Relaxed structures: Pm-3m YAg(100) on Pm-3m PbTiO3(100)

5 cells of YAg(100) on 4 of PbTiO3(100), with [02-1] along [010]; the film is strained by −2.6% and −2.6% in the plane and +3.1% along its normal. The learned potential PET-MAD placed the film on the substrate, for up to three pairs of terminations. DFT then relaxed up to 6 Å on each side of the interface, with the rest of the substrate held and the rest of the film rigid, and the same atoms of each slab alone.

The interface (20 Ag, 60 O, 20 Pb, 20 Ti and 20 Y atoms), relaxed in r2SCAN+rVV10:
140
Lattice="7.8592 0 0 0 7.8592 0 0 0 46.08" pbc="T T F"
Pb 0.438 0.048 6.59
Pb 4.368 0.048 6.59
O 1.829 1.958 6.576
O 5.758 1.958 6.576
Pb 0.438 3.977 6.59
Pb 4.368 3.977 6.59
O 1.829 5.888 6.576
O 5.758 5.888 6.576
Ti 2.093 1.986 8.45
Ti 6.023 1.986 8.45
Ti 2.093 5.916 8.45
Ti 6.023 5.916 8.45
O 3.89 1.934 8.497
O 7.82 1.934 8.497
O 1.842 3.921 8.459
O 5.772 3.921 8.459
O 3.89 5.864 8.497
O 7.82 5.864 8.497
O 1.842 7.851 8.459
O 5.772 7.851 8.459
Pb 0.21 0.032 10.505
Pb 4.139 0.032 10.505
O 1.879 1.951 10.472
O 5.808 1.951 10.472
Pb 0.21 3.962 10.505
Pb 4.139 3.962 10.505
O 1.879 5.88 10.472
O 5.808 5.88 10.472
O 1.965 0 12.433
O 5.894 0 12.433
O 0 1.965 12.433
Ti 1.965 1.965 12.433
O 3.93 1.965 12.433
Ti 5.894 1.965 12.433
O 1.965 3.93 12.433
O 5.894 3.93 12.433
O 0 5.894 12.433
Ti 1.965 5.894 12.433
O 3.93 5.894 12.433
Ti 5.894 5.894 12.433
Pb 0 0 14.398
Pb 3.93 0 14.398
O 1.965 1.965 14.398
O 5.894 1.965 14.398
Pb 0 3.93 14.398
Pb 3.93 3.93 14.398
O 1.965 5.894 14.398
O 5.894 5.894 14.398
O 1.965 0 16.363
O 5.894 0 16.363
O 0 1.965 16.363
Ti 1.965 1.965 16.363
O 3.93 1.965 16.363
Ti 5.894 1.965 16.363
O 1.965 3.93 16.363
O 5.894 3.93 16.363
O 0 5.894 16.363
Ti 1.965 5.894 16.363
O 3.93 5.894 16.363
Ti 5.894 5.894 16.363
Pb 0 0 18.327
Pb 3.93 0 18.327
O 1.965 1.965 18.327
O 5.894 1.965 18.327
Pb 0 3.93 18.327
Pb 3.93 3.93 18.327
O 1.965 5.894 18.327
O 5.894 5.894 18.327
Ti 1.964 1.98 20.264
Ti 5.881 1.981 20.261
Ti 1.97 5.898 20.255
Ti 5.877 5.901 20.256
O 1.939 0.008 20.42
O 5.898 0.012 20.423
O 3.921 1.972 20.371
O 7.849 1.974 20.437
O 1.951 3.939 20.389
O 5.888 3.941 20.39
O 3.922 5.912 20.387
O 7.852 5.913 20.427
Pb 0.001 0.016 21.976
Pb 3.922 3.918 22.043
Pb 7.851 3.936 22.031
Pb 3.924 0.056 22.052
O 2.021 2.001 22.395
O 5.797 2.024 22.402
O 1.984 5.868 22.414
O 5.856 5.875 22.416
Ti 1.981 5.929 24.249
Ti 5.843 5.937 24.249
Ti 1.965 2.02 24.276
Ti 5.852 2.027 24.272
O 7.834 2.092 24.448
O 2.031 0.027 24.507
O 5.762 0.053 24.507
O 7.847 5.861 24.552
O 3.899 2.062 24.75
O 2.008 3.972 24.759
O 5.823 3.992 24.755
O 3.91 5.927 24.829
Y 7.814 0.027 25.554
Y 7.855 3.974 25.872
Y 3.876 0.087 25.992
Y 3.919 3.988 26.041
Ag 6.049 1.851 27.463
Ag 6.068 6.911 27.985
Ag 1.887 6.118 28.078
Y 1.108 1.391 28.183
Ag 3.716 2.755 28.704
Ag 7.017 4.324 28.667
Y 4.584 5.231 30.134
Y 3.169 0.367 30.371
Y 6.186 2.025 30.427
Y 1.49 3.735 30.432
Y 7.798 6.791 30.403
Ag 0.713 1.277 32.26
Ag 3.856 2.849 32.26
Ag 7 4.421 32.26
Ag 2.284 5.992 32.26
Ag 5.428 7.564 32.26
Y 3.07 0.491 34.121
Y 6.214 2.063 34.121
Y 1.498 3.635 34.121
Y 4.642 5.207 34.121
Y 7.786 6.778 34.121
Ag 0.713 1.28 35.956
Ag 3.857 2.852 35.956
Ag 7.001 4.424 35.956
Ag 2.285 5.996 35.956
Ag 5.429 7.567 35.956
Y 3.07 0.489 37.828
Y 6.213 2.061 37.828
Y 1.498 3.633 37.828
Y 4.641 5.204 37.828
Y 7.785 6.776 37.828
Ag 0.714 1.28 39.619
Ag 3.858 2.852 39.619
Ag 7.001 4.424 39.619
Ag 2.286 5.996 39.619
Ag 5.429 7.567 39.619

The strained slab of Pm-3m YAg(100) alone (20 Ag and 20 Y atoms), relaxed in r2SCAN+rVV10:
40
Lattice="7.8592 0 0 0 7.8592 0 0 0 25.92" pbc="T T F"
Y 2.393 1.373 6.425
Y 5.535 2.945 6.431
Y 0.816 4.516 6.425
Y 3.963 6.085 6.425
Y 7.107 7.662 6.423
Ag 4.749 0.582 8.195
Ag 0.037 2.157 8.197
Ag 3.173 3.731 8.195
Ag 6.32 5.308 8.197
Ag 1.604 6.874 8.193
Y 2.392 1.371 10.14
Y 5.534 2.944 10.139
Y 0.818 4.515 10.14
Y 3.962 6.087 10.14
Y 7.106 7.66 10.14
Ag 4.748 0.586 12.03
Ag 0.033 2.158 12.03
Ag 3.176 3.729 12.03
Ag 6.32 5.301 12.03
Ag 1.604 6.873 12.03
Y 2.39 1.372 13.892
Y 5.534 2.944 13.892
Y 0.819 4.516 13.892
Y 3.962 6.087 13.892
Y 7.106 7.659 13.892
Ag 4.749 0.589 15.726
Ag 0.033 2.161 15.726
Ag 3.177 3.733 15.726
Ag 6.321 5.304 15.726
Ag 1.605 6.876 15.726
Y 2.39 1.37 17.598
Y 5.533 2.941 17.598
Y 0.818 4.513 17.598
Y 3.962 6.085 17.598
Y 7.105 7.657 17.598
Ag 4.75 0.589 19.39
Ag 0.034 2.161 19.39
Ag 3.178 3.733 19.39
Ag 6.321 5.304 19.39
Ag 1.606 6.876 19.39
